Relaxed structures from a DFT study of Sb on Ga's site at the I2 stacking fault on (0001) in GaN (P63mc)

They can include metastable forms and reference structures, such as a clean host or a free molecule. Learned potentials proposed many of the starting structures, and made any amorphous part.

A guest at one site (Ga119N120Sb), relaxed in r2SCAN:
240
Lattice="9.551 -5.5143 0 0 11.0286 0 -1.5918 -0.9191 25.9299" pbc="T T T"
Ga 7.954 -2.754 0.01
Ga 0.01 0.006 0.014
Ga 6.356 0.006 0.014
Ga 9.546 0.003 0.01
Ga 7.963 2.76 0.01
Ga 3.183 5.502 0.014
Ga 6.371 5.517 0.01
Ga 1.591 8.267 0.01
Ga 4.775 8.267 0.01
Ga 3.183 -0.048 0.124
N 3.183 1.838 0.097
Ga 1.549 2.782 0.124
Ga 4.817 2.782 0.124
N 4.78 -2.77 1.957
N 7.945 -2.754 1.957
N 0.004 0.003 1.964
N 6.363 0.003 1.964
N 7.973 2.76 1.957
N -0.01 5.526 1.957
N 3.183 5.51 1.964
N 6.376 5.526 1.957
N 1.586 8.258 1.957
N 3.183 -0.1 2.061
N 1.504 2.808 2.061
N 4.862 2.808 2.061
Ga 3.183 1.838 2.445
Ga 6.367 -3.676 2.606
Ga 1.574 -0.945 2.643
Ga 4.792 -0.945 2.643
Ga 7.958 -0.919 2.602
Ga -0.032 1.837 2.643
Ga 6.398 1.837 2.643
Ga 1.577 4.623 2.643
Ga 4.789 4.623 2.643
Ga 7.959 4.596 2.602
Ga -0.001 7.353 2.606
Ga 3.183 7.352 2.602
N 3.183 1.838 4.498
N 6.367 -3.676 4.557
N 1.576 -0.927 4.583
N 4.79 -0.927 4.583
N 7.963 -0.921 4.554
N -0.015 1.83 4.583
N 6.382 1.83 4.583
N 1.592 4.613 4.583
N 4.775 4.613 4.583
N 7.955 4.593 4.554
N 0 7.353 4.557
N 3.183 7.357 4.554
Ga 4.775 -2.762 5.205
Ga 7.954 -2.755 5.205
Ga -0.009 -0.004 5.21
Ga 3.183 0.017 5.165
Ga 6.375 -0.005 5.21
Ga 1.606 2.749 5.165
Ga 4.761 2.749 5.165
Ga 7.963 2.759 5.205
Ga -0.004 5.517 5.205
Ga 3.183 5.524 5.21
Ga 6.371 5.517 5.205
Ga 1.591 8.267 5.205
N 3.183 0.002 7.131
N 1.593 2.757 7.131
N 4.774 2.757 7.131
N 4.774 -2.761 7.153
N 7.956 -2.754 7.153
N -0.003 -0.001 7.156
N 6.37 -0.001 7.156
N 7.962 2.76 7.153
N -0.004 5.516 7.153
N 3.183 5.518 7.156
N 6.371 5.516 7.153
N 1.592 8.268 7.153
Ga 6.367 -3.676 7.788
Ga 1.596 -0.917 7.775
Ga 4.77 -0.917 7.775
Ga 7.958 -0.919 7.79
Ga 0.003 1.841 7.775
Ga 3.183 1.838 7.769
Ga 6.363 1.841 7.775
Ga 1.591 4.591 7.775
Ga 4.776 4.591 7.775
Ga 7.959 4.596 7.79
Ga 0 7.353 7.788
Ga 3.183 7.352 7.79
N 6.367 -3.676 9.737
N 1.593 -0.918 9.73
N 4.773 -0.918 9.729
N 7.959 -0.919 9.738
N 0.001 1.839 9.73
N 3.183 1.838 9.725
N 6.366 1.839 9.729
N 1.591 4.594 9.729
N 4.776 4.594 9.729
N 7.959 4.595 9.739
N 0 7.353 9.737
N 3.183 7.353 9.738
Ga 4.775 -2.755 10.365
Ga 7.961 -2.758 10.365
Ga 0.001 0.001 10.362
Ga 3.183 0.002 10.361
Ga 6.365 0.001 10.361
Ga 1.593 2.757 10.361
Ga 4.774 2.757 10.36
Ga 7.957 2.756 10.365
Ga 0.001 5.513 10.365
Ga 3.183 5.512 10.361
Ga 6.365 5.514 10.365
Ga 1.591 8.274 10.365
N 4.775 -2.756 12.318
N 7.96 -2.758 12.318
N 0 0.001 12.318
N 3.183 0.001 12.317
N 6.366 0.001 12.316
N 1.592 2.757 12.317
N 4.774 2.757 12.315
N 7.958 2.757 12.318
N 0 5.514 12.318
N 3.183 5.514 12.316
N 6.366 5.514 12.318
N 1.591 8.273 12.318
Ga 6.368 -1.838 12.949
Ga 6.365 3.676 12.95
Ga 1.592 6.434 12.949
Ga 7.958 -4.595 12.952
Ga 3.183 -1.837 12.952
Ga 1.592 0.919 12.952
Ga 4.775 0.92 12.95
Ga 7.959 0.919 12.95
Ga 0 3.676 12.952
Ga 3.184 3.676 12.95
Ga 4.774 6.434 12.95
Ga -0.001 9.191 12.952
N 7.957 -4.595 14.906
N 3.183 -1.839 14.906
N 6.368 -1.838 14.902
N 1.591 0.919 14.908
N 4.776 0.92 14.905
N 7.959 0.919 14.904
N -0.001 3.677 14.906
N 3.184 3.677 14.905
N 6.365 3.676 14.902
N 1.592 6.435 14.902
N 4.775 6.434 14.904
N -0.001 9.189 14.906
Ga 6.364 -3.675 15.541
Ga 1.591 -0.921 15.54
Ga 4.777 -0.92 15.537
Ga 7.956 -0.918 15.541
Ga -0.002 1.839 15.54
Ga 3.185 1.839 15.54
Ga 6.369 1.84 15.541
Ga 1.592 4.598 15.537
Ga 4.777 4.597 15.541
Ga 7.956 4.594 15.537
Ga -0.001 7.35 15.541
Ga 3.183 7.35 15.541
N 6.362 -3.673 17.492
N 1.591 -0.924 17.494
N 4.78 -0.922 17.486
N 7.954 -0.916 17.492
N -0.005 1.841 17.494
N 3.188 1.841 17.494
N 6.372 1.841 17.492
N 1.591 4.601 17.486
N 4.78 4.598 17.492
N 7.954 4.593 17.486
N -0.001 7.347 17.492
N 3.183 7.347 17.492
Ga 7.949 -4.6 18.116
Ga 3.192 -1.844 18.116
Ga 6.368 -1.839 18.134
Ga 1.591 0.919 18.11
Ga 4.785 0.914 18.116
Ga 7.959 0.919 18.135
Ga -0.001 3.687 18.116
Ga 3.184 3.688 18.116
Ga 6.366 3.676 18.134
Ga 1.591 6.435 18.134
Ga 4.775 6.434 18.135
Ga -0.01 9.185 18.116
N 7.943 -4.604 20.065
N 3.199 -1.847 20.065
N 6.369 -1.839 20.089
N 1.591 0.919 20.069
N 4.791 0.91 20.065
N 7.959 0.919 20.089
N 0 3.695 20.065
N 3.183 3.695 20.065
N 6.365 3.675 20.089
N 1.591 6.436 20.089
N 4.775 6.434 20.089
N -0.017 9.182 20.065
Ga 1.591 -0.943 20.645
Ga -0.022 1.851 20.645
Ga 3.205 1.851 20.645
Ga 6.364 -3.676 20.728
Ga 4.776 -0.92 20.725
Ga 7.957 -0.917 20.728
Ga 6.369 1.839 20.728
Ga 1.591 4.597 20.725
Ga 4.777 4.598 20.728
Ga 7.957 4.595 20.725
Ga -0.002 7.35 20.728
Ga 3.184 7.35 20.728
N 1.591 -1.014 22.579
N -0.083 1.886 22.579
N 3.265 1.886 22.578
N 6.354 -3.67 22.683
N 4.768 -0.915 22.684
N 7.947 -0.911 22.683
N 6.379 1.844 22.683
N 1.591 4.587 22.684
N 4.786 4.603 22.683
N 7.966 4.6 22.684
N -0.001 7.339 22.683
N 3.184 7.339 22.683
Ga 7.927 -4.592 23.335
Ga 3.196 -1.866 23.335
Ga 6.362 -1.835 23.337
Ga 4.806 0.922 23.335
Ga 7.959 0.919 23.337
Ga -0.019 3.702 23.335
Ga 3.201 3.702 23.335
Ga 6.372 3.679 23.337
Ga 1.591 6.428 23.337
Ga 4.775 6.434 23.337
Ga -0.014 9.162 23.335
Sb 1.591 0.919 23.43
N 7.965 -4.586 25.285
N 3.172 -1.836 25.285
N 6.359 -1.834 25.288
N 4.768 0.928 25.285
N 7.959 0.919 25.284
N -0.005 3.666 25.285
N 3.188 3.666 25.285
N 6.374 3.681 25.288
N 1.591 6.425 25.288
N 4.775 6.434 25.284
N 0.011 9.192 25.285

A guest at one site (Ga119N120Sb), relaxed in r2SCAN:
240
Lattice="9.551 -5.5143 0 0 11.0286 0 -1.5918 -0.9191 25.9299" pbc="T T T"
Ga 7.955 -2.755 0.007
Ga 0.008 0.004 0.007
Ga 6.359 0.004 0.007
Ga 9.546 0.001 0.007
Ga 7.963 2.759 0.007
Ga 3.183 5.504 0.007
Ga 6.372 5.515 0.007
Ga 1.592 8.265 0.007
Ga 4.775 8.265 0.007
Ga 3.183 -0.04 0.102
Ga 1.557 2.776 0.102
Ga 4.809 2.776 0.102
N 4.777 -2.765 1.957
N 7.952 -2.757 1.957
N 3.183 -0.054 2.039
N 0.003 0.001 1.961
N 6.364 0.001 1.961
N 1.546 2.782 2.039
N 4.821 2.782 2.039
N 7.965 2.757 1.957
N -0.005 5.518 1.957
N 3.183 5.51 1.961
N 6.371 5.518 1.957
N 1.589 8.264 1.957
Ga 6.367 -3.677 2.601
Ga 1.579 -0.936 2.63
Ga 4.787 -0.936 2.63
Ga 7.958 -0.92 2.6
Ga -0.021 1.834 2.63
Ga 3.183 1.837 2.554
Ga 6.387 1.834 2.63
Ga 1.584 4.613 2.63
Ga 4.783 4.613 2.63
Ga 7.959 4.594 2.6
Ga 0 7.351 2.601
Ga 3.183 7.351 2.6
N 3.183 1.837 4.538
N 6.367 -3.677 4.553
N 1.581 -0.926 4.573
N 4.785 -0.926 4.573
N 7.961 -0.922 4.552
N -0.01 1.831 4.573
N 6.377 1.831 4.574
N 1.592 4.605 4.573
N 4.775 4.606 4.574
N 7.956 4.593 4.552
N 0 7.351 4.553
N 3.183 7.354 4.552
Ga 4.776 -2.762 5.199
Ga 7.955 -2.757 5.2
Ga -0.006 -0.005 5.205
Ga 3.183 0.004 5.183
Ga 6.373 -0.005 5.205
Ga 1.596 2.753 5.183
Ga 4.771 2.753 5.183
Ga 7.963 2.758 5.2
Ga -0.004 5.516 5.2
Ga 3.183 5.52 5.205
Ga 6.37 5.516 5.2
Ga 1.591 8.266 5.2
N 4.775 -2.761 7.148
N 7.957 -2.757 7.148
N 3.183 -0.001 7.138
N 1.591 2.756 7.138
N 4.775 2.756 7.138
N 7.961 2.758 7.148
N -0.003 5.514 7.148
N 6.37 5.514 7.148
N 1.592 8.267 7.148
N -0.002 -0.002 7.151
N 6.369 -0.002 7.151
N 3.183 5.515 7.151
Ga 6.367 -3.677 7.785
Ga 1.593 -0.92 7.779
Ga 4.773 -0.92 7.778
Ga 7.959 -0.92 7.786
Ga 0.001 1.838 7.779
Ga 3.183 1.837 7.775
Ga 6.366 1.839 7.778
Ga 1.591 4.592 7.778
Ga 4.776 4.592 7.778
Ga 7.959 4.594 7.787
Ga 0 7.351 7.785
Ga 3.183 7.351 7.786
N 6.367 -3.677 9.733
N 1.592 -0.92 9.73
N 4.774 -0.92 9.729
N 7.959 -0.921 9.734
N 0 1.837 9.73
N 3.183 1.837 9.727
N 6.367 1.838 9.729
N 1.591 4.593 9.729
N 4.776 4.594 9.729
N 7.959 4.594 9.735
N 0 7.351 9.733
N 3.183 7.351 9.734
Ga 4.775 -2.757 10.365
Ga 7.96 -2.759 10.365
Ga 0.001 -0.001 10.364
Ga 3.183 -0.001 10.364
Ga 6.366 -0.001 10.363
Ga 1.592 2.755 10.364
Ga 4.774 2.755 10.362
Ga 7.958 2.755 10.365
Ga 0 5.512 10.365
Ga 3.183 5.512 10.363
Ga 6.366 5.513 10.365
Ga 1.591 8.271 10.365
N 4.775 -2.758 12.317
N 7.959 -2.759 12.316
N 0 -0.001 12.317
N 3.183 -0.001 12.317
N 6.366 -0.001 12.315
N 1.592 2.755 12.317
N 4.774 2.755 12.314
N 7.959 2.756 12.317
N 0 5.512 12.317
N 3.183 5.512 12.315
N 6.367 5.513 12.317
N 1.591 8.271 12.316
Ga 7.959 -4.596 12.953
Ga 3.183 -1.839 12.953
Ga 6.367 -1.839 12.95
Ga 1.591 0.918 12.954
Ga 4.775 0.918 12.952
Ga 7.959 0.917 12.952
Ga 0 3.674 12.953
Ga 3.184 3.675 12.952
Ga 6.366 3.674 12.95
Ga 1.592 6.432 12.95
Ga 4.775 6.432 12.952
Ga 0 9.189 12.953
N 7.958 -4.596 14.905
N 3.183 -1.84 14.905
N 6.368 -1.84 14.9
N 1.591 0.918 14.908
N 4.776 0.919 14.905
N 7.959 0.917 14.902
N -0.001 3.675 14.905
N 3.184 3.675 14.905
N 6.366 3.674 14.9
N 1.591 6.433 14.9
N 4.775 6.432 14.902
N 0 9.188 14.905
Ga 6.364 -3.676 15.542
Ga 1.591 -0.922 15.544
Ga 4.777 -0.922 15.538
Ga 7.956 -0.919 15.542
Ga -0.002 1.837 15.544
Ga 3.184 1.837 15.544
Ga 6.369 1.838 15.542
Ga 1.591 4.597 15.538
Ga 4.777 4.595 15.542
Ga 7.956 4.592 15.538
Ga 0 7.348 15.542
Ga 3.183 7.348 15.542
N 6.362 -3.675 17.491
N 1.591 -0.924 17.497
N 4.78 -0.924 17.485
N 7.954 -0.918 17.491
N -0.004 1.838 17.497
N 3.186 1.838 17.497
N 6.372 1.839 17.491
N 1.591 4.6 17.485
N 4.78 4.597 17.491
N 7.953 4.591 17.485
N -0.001 7.345 17.491
N 3.183 7.345 17.491
Ga 7.948 -4.602 18.117
Ga 3.193 -1.846 18.117
Ga 6.368 -1.84 18.136
Ga 1.591 0.918 18.123
Ga 4.785 0.912 18.117
Ga 7.959 0.918 18.136
Ga -0.001 3.687 18.117
Ga 3.183 3.687 18.117
Ga 6.365 3.674 18.136
Ga 1.591 6.433 18.136
Ga 4.775 6.432 18.136
Ga -0.011 9.183 18.117
N 7.94 -4.608 20.063
N 3.202 -1.85 20.063
N 6.37 -1.841 20.09
N 1.591 0.917 20.086
N 4.793 0.906 20.063
N 7.959 0.918 20.087
N 0 3.697 20.063
N 3.183 3.696 20.063
N 6.364 3.673 20.09
N 1.591 6.436 20.09
N 4.775 6.432 20.087
N -0.02 9.178 20.063
Ga 6.363 -3.678 20.73
Ga 1.591 -0.956 20.652
Ga 4.777 -0.922 20.725
Ga 7.957 -0.918 20.73
Ga 6.37 1.837 20.73
Ga -0.031 1.854 20.652
Ga 3.213 1.854 20.653
Ga 1.591 4.596 20.726
Ga 4.777 4.597 20.73
Ga 7.957 4.593 20.725
Ga -0.002 7.348 20.73
Ga 3.185 7.348 20.73
N 1.591 -1.079 22.576
N -0.135 1.915 22.577
N 3.317 1.914 22.578
N 6.344 -3.67 22.685
N 4.767 -0.916 22.686
N 7.94 -0.904 22.685
N 6.39 1.845 22.685
N 1.591 4.585 22.686
N 4.794 4.61 22.685
N 7.966 4.598 22.686
N -0.005 7.327 22.685
N 3.188 7.327 22.685
Ga 7.918 -4.591 23.332
Ga 3.199 -1.878 23.332
Ga 6.361 -1.836 23.333
Ga 4.816 0.923 23.332
Ga 7.958 0.918 23.338
Ga -0.026 3.708 23.332
Ga 3.208 3.707 23.332
Ga 6.372 3.678 23.333
Ga 1.591 6.426 23.333
Ga 4.775 6.432 23.338
Ga -0.016 9.15 23.332
Sb 1.591 0.916 23.398
N 7.963 -4.588 25.288
N 3.174 -1.84 25.288
N 6.36 -1.836 25.288
N 4.771 0.926 25.288
N 7.959 0.918 25.289
N -0.006 3.667 25.288
N 3.189 3.667 25.288
N 6.373 3.679 25.288
N 1.591 6.425 25.288
N 4.775 6.432 25.289
N 0.009 9.189 25.288
N 1.592 0.918 25.763

A guest at one site (Ga119N120Sb), relaxed in r2SCAN:
240
Lattice="9.551 -5.5143 0 0 11.0286 0 -1.5918 -0.9191 25.9299" pbc="T T T"
Ga 9.544 -5.508 0.007
Ga 7.938 -2.746 0.008
Ga 9.531 0.013 0.008
Ga 7.948 2.765 0.001
Ga 3.175 5.517 0.007
Ga 6.363 5.524 0.003
Ga 1.581 8.27 0.003
Ga 4.763 8.277 0.001
Ga 3.161 -0.016 0.071
Ga 1.518 2.799 0.099
Ga 4.778 2.784 0.071
N 4.763 -2.752 1.954
N 7.94 -2.748 1.959
N -0.011 0.008 1.96
N 3.169 -0.018 2.008
N 6.351 0.009 1.951
N 1.539 2.788 2.035
N 4.783 2.778 2.008
N 7.948 2.765 1.954
N -0.017 5.526 1.959
N 3.171 5.52 1.96
N 6.357 5.524 1.955
N 1.578 8.275 1.955
Ga 6.352 -3.669 2.598
Ga 1.571 -0.922 2.618
Ga 4.771 -0.92 2.614
Ga 7.943 -0.91 2.597
Ga -0.033 1.842 2.628
Ga 6.365 1.842 2.614
Ga 3.162 1.85 2.584
Ga 1.572 4.622 2.628
Ga 4.767 4.615 2.618
Ga 7.946 4.601 2.598
Ga -0.014 7.362 2.598
Ga 3.172 7.36 2.598
N 6.356 -3.67 4.549
N 7.949 -0.913 4.549
N 3.172 1.845 4.547
N 7.947 4.6 4.549
N -0.011 7.359 4.549
N 3.174 7.36 4.549
N 1.576 -0.917 4.563
N 4.771 -0.916 4.56
N -0.02 1.839 4.571
N 6.362 1.84 4.56
N 1.582 4.612 4.571
N 4.765 4.608 4.563
Ga 4.766 -2.753 5.193
Ga 7.944 -2.75 5.196
Ga -0.014 0.002 5.2
Ga 3.174 0.008 5.186
Ga 6.36 0.004 5.197
Ga 1.582 2.763 5.187
Ga 4.764 2.762 5.186
Ga 7.951 2.764 5.193
Ga -0.014 5.523 5.196
Ga 3.175 5.526 5.2
Ga 6.36 5.522 5.194
Ga 1.581 8.274 5.194
N 4.769 -2.755 7.142
N 7.95 -2.752 7.144
N -0.008 0.002 7.147
N 3.177 0.003 7.138
N 6.362 0.003 7.144
N 1.585 2.761 7.139
N 4.769 2.761 7.138
N 7.954 2.762 7.142
N -0.009 5.519 7.144
N 3.178 5.52 7.147
N 6.363 5.519 7.142
N 1.586 8.273 7.143
Ga 6.361 -3.673 7.781
Ga 1.587 -0.916 7.778
Ga 4.768 -0.915 7.777
Ga 7.952 -0.915 7.782
Ga -0.006 1.842 7.778
Ga 3.177 1.842 7.775
Ga 6.361 1.842 7.777
Ga 1.585 4.598 7.777
Ga 4.771 4.598 7.778
Ga 7.953 4.598 7.782
Ga -0.006 7.356 7.781
Ga 3.178 7.356 7.782
N 6.365 -3.675 9.729
N 1.59 -0.918 9.728
N 4.773 -0.918 9.727
N 7.957 -0.918 9.73
N -0.002 1.839 9.728
N 3.181 1.839 9.726
N 6.365 1.84 9.727
N 1.59 4.596 9.728
N 4.774 4.596 9.727
N 7.957 4.596 9.731
N -0.002 7.354 9.729
N 3.181 7.354 9.73
Ga 4.774 -2.755 10.364
Ga 7.958 -2.757 10.363
Ga -0.001 0.001 10.364
Ga 3.182 0.002 10.363
Ga 6.365 0.001 10.363
Ga 1.59 2.758 10.363
Ga 4.773 2.758 10.362
Ga 7.957 2.757 10.364
Ga -0.001 5.515 10.363
Ga 3.182 5.515 10.362
Ga 6.365 5.515 10.364
Ga 1.59 8.273 10.364
N 4.778 -2.757 12.315
N 7.962 -2.759 12.314
N 0.002 -0.001 12.316
N 3.185 -0.001 12.315
N 6.369 -0.002 12.314
N 1.594 2.756 12.315
N 4.777 2.756 12.313
N 7.962 2.755 12.315
N 0.002 5.512 12.314
N 3.187 5.513 12.314
N 6.37 5.514 12.315
N 1.593 8.271 12.315
Ga 6.37 3.674 12.949
Ga 1.595 6.432 12.949
Ga 7.962 -4.596 12.954
Ga 3.185 -1.84 12.952
Ga 6.371 -1.84 12.952
Ga 1.594 0.918 12.954
Ga 4.778 0.918 12.952
Ga 7.962 0.916 12.951
Ga 0.002 3.674 12.953
Ga 3.186 3.675 12.953
Ga 4.779 6.433 12.951
Ga 0.002 9.189 12.954
N 7.966 -4.597 14.905
N 3.189 -1.843 14.904
N 6.376 -1.843 14.902
N 1.598 0.916 14.907
N 4.783 0.917 14.903
N 7.965 0.912 14.902
N 0.005 3.671 14.905
N 3.19 3.674 14.905
N 6.374 3.672 14.898
N 1.598 6.43 14.898
N 4.784 6.431 14.901
N 0.005 9.186 14.906
Ga 6.375 -3.679 15.547
Ga 1.598 -0.924 15.544
Ga 4.785 -0.925 15.536
Ga 7.966 -0.924 15.547
Ga 0.007 1.834 15.548
Ga 3.191 1.835 15.544
Ga 6.378 1.836 15.54
Ga 1.595 4.593 15.54
Ga 4.786 4.594 15.539
Ga 7.962 4.594 15.54
Ga 0.006 7.344 15.539
Ga 3.191 7.345 15.54
N 6.38 -3.681 17.498
N 1.601 -0.93 17.496
N 4.792 -0.929 17.481
N 7.97 -0.928 17.499
N 0.012 1.831 17.502
N 3.197 1.836 17.496
N 6.385 1.836 17.488
N 1.593 4.595 17.487
N 4.792 4.595 17.486
N 7.96 4.594 17.487
N 0.008 7.338 17.486
N 3.195 7.338 17.488
Ga 7.969 -4.603 18.138
Ga 3.205 -1.852 18.113
Ga 6.379 -1.845 18.138
Ga 1.606 0.911 18.13
Ga 4.798 0.908 18.113
Ga 7.97 0.91 18.137
Ga 0.011 3.671 18.138
Ga 3.193 3.689 18.108
Ga 6.375 3.67 18.135
Ga 1.601 6.43 18.135
Ga 4.789 6.428 18.137
Ga -0.006 9.176 18.109
N 3.194 3.711 20.045
N -0.024 9.164 20.045
N 7.977 -4.604 20.095
N 3.216 -1.86 20.054
N 6.382 -1.846 20.091
N 1.623 0.901 20.093
N 4.811 0.902 20.054
N 7.971 0.902 20.087
N 0.016 3.665 20.095
N 6.374 3.667 20.089
N 1.603 6.432 20.089
N 4.796 6.431 20.087
Ga 1.592 -0.985 20.639
Ga 3.241 1.871 20.639
Ga 6.384 -3.68 20.735
Ga 4.785 -0.924 20.72
Ga 7.971 -0.932 20.735
Ga 0.025 1.824 20.712
Ga 6.384 1.828 20.73
Ga 1.605 4.594 20.728
Ga 4.789 4.596 20.73
Ga 7.967 4.584 20.728
Ga 0.006 7.34 20.73
Ga 3.2 7.343 20.73
N 1.542 -1.188 22.535
N 3.392 2.016 22.535
N 6.394 -3.668 22.69
N 4.77 -0.916 22.68
N 7.966 -0.946 22.69
N 0.023 1.825 22.69
N 6.41 1.831 22.685
N 1.601 4.592 22.688
N 4.823 4.638 22.684
N 7.967 4.589 22.688
N -0.013 7.29 22.684
N 3.211 7.319 22.685
Ga 7.959 -4.609 23.349
Ga 3.186 -1.879 23.317
Ga 6.366 -1.837 23.333
Ga 4.812 0.937 23.317
Ga 7.964 0.886 23.337
Ga 0.012 3.683 23.349
Ga 3.232 3.748 23.323
Ga 6.375 3.671 23.328
Ga 1.6 6.43 23.328
Ga 4.807 6.446 23.337
Ga -0.038 9.113 23.323
Sb 1.764 0.82 23.397
N 7.942 -4.584 25.299
N 3.156 -1.829 25.282
N 6.348 -1.827 25.288
N 4.754 0.938 25.282
N 7.946 0.923 25.29
N -0.018 3.686 25.299
N 3.178 3.682 25.283
N 6.361 3.683 25.285
N 1.582 6.435 25.285
N 4.765 6.443 25.29
N -0.008 9.192 25.283
N 1.523 0.958 25.616
Ga 4.751 -0.905 25.923
